Relaxed structures: I41/amd Sn(110) on Pnnm InS(010)

4 cells of Sn(110) on 3 of InS(010), with [1-1-1] along [100]; the film is strained by +1.7% and −0.4% in the plane and −0.4% along its normal. The learned potential PET-MAD placed the film on the substrate, for up to three pairs of terminations. DFT then relaxed up to 6 Å on each side of the interface, with the rest of the substrate held and the rest of the film rigid, and the same atoms of each slab alone.

The interface (In30S30Sn24), relaxed in r2SCAN+rVV10:
84
Lattice="0 4.4877 0 -11.8632 0 0 0 0 51.2" pbc="T T F"
S -9.901 1.84 6.763
S -5.947 1.84 6.763
S -1.993 1.84 6.763
In -7.928 0.785 7.747
In -3.974 0.785 7.747
In -0.019 0.785 7.747
In -7.908 3.924 10.174
In -3.953 3.924 10.174
In 0.001 3.924 10.174
S -9.886 2.329 10.509
S -5.932 2.329 10.509
S -1.977 2.329 10.509
S -7.909 0.085 12.606
S -3.954 0.085 12.606
S 0 0.085 12.606
In -9.886 1.684 12.967
In -5.932 1.684 12.967
In -1.977 1.684 12.967
In -9.886 2.804 15.517
In -5.932 2.804 15.517
In -1.977 2.804 15.517
S -7.909 4.403 15.877
S -3.954 4.403 15.877
S 0 4.403 15.877
S -9.886 2.159 17.956
S -5.932 2.159 17.956
S -1.977 2.159 17.956
In -7.909 0.56 18.317
In -3.954 0.56 18.317
In 0 0.56 18.317
In -7.909 3.928 20.867
In -3.954 3.928 20.867
In 0 3.928 20.867
S -9.886 2.328 21.227
S -5.932 2.328 21.227
S -1.977 2.328 21.227
S -7.909 0.085 23.306
S -3.954 0.085 23.306
S 0 0.085 23.306
In -9.886 1.684 23.666
In -5.932 1.684 23.666
In -1.977 1.684 23.666
In -9.886 2.804 26.217
In -5.932 2.804 26.217
In -1.977 2.804 26.217
S -7.909 4.403 26.577
S -3.954 4.403 26.577
S 0 4.403 26.577
S -9.89 2.185 28.669
S -5.919 2.166 28.675
S -1.994 2.165 28.653
In -3.947 0.527 29.031
In -7.91 0.603 28.985
In -0.01 0.564 29.023
In -4.029 3.933 31.637
In -7.918 4.035 31.559
In -0.087 4.165 31.685
S -1.943 2.39 31.957
S -9.966 2.464 31.967
S -5.985 2.303 32.154
Sn -0.915 1.274 34.072
Sn -6.834 3.688 34.256
Sn -3.814 0.319 34.361
Sn -9.636 2.429 34.467
Sn -4.219 2.539 36.228
Sn -1.223 3.459 36.233
Sn -10.214 0.161 36.336
Sn -7.114 1.45 36.395
Sn -2.514 1.008 38.233
Sn -8.455 3.222 38.328
Sn -11.433 2.033 38.36
Sn -5.473 4.272 38.358
Sn -8.524 0.939 40.377
Sn -5.558 2.061 40.377
Sn -2.592 3.183 40.377
Sn -11.489 4.304 40.377
Sn -4.082 0.373 42.495
Sn -1.116 1.495 42.495
Sn -10.014 2.617 42.495
Sn -7.048 3.739 42.495
Sn -10.005 0.37 44.454
Sn -7.039 1.492 44.454
Sn -4.074 2.614 44.454
Sn -1.108 3.736 44.454

The strained slab of I41/amd Sn(110) alone (Sn24), relaxed in r2SCAN+rVV10:
24
Lattice="0 4.4877 0 -11.8632 0 0 0 0 24" pbc="T T F"
Sn -3.652 0.3 6.905
Sn -0.685 1.421 6.903
Sn -9.583 2.544 6.903
Sn -6.617 3.666 6.904
Sn -10.266 0.247 8.805
Sn -7.3 1.369 8.805
Sn -4.335 2.491 8.805
Sn -1.368 3.612 8.804
Sn -2.527 0.97 10.941
Sn -11.425 2.093 10.941
Sn -8.459 3.215 10.942
Sn -5.493 4.336 10.942
Sn -8.764 0.947 13.009
Sn -5.798 2.068 13.009
Sn -2.833 3.19 13.009
Sn -11.73 4.312 13.009
Sn -4.323 0.381 15.127
Sn -1.357 1.503 15.127
Sn -10.255 2.625 15.127
Sn -7.289 3.747 15.127
Sn -10.246 0.378 17.087
Sn -7.28 1.5 17.087
Sn -4.314 2.622 17.087
Sn -1.349 3.744 17.087
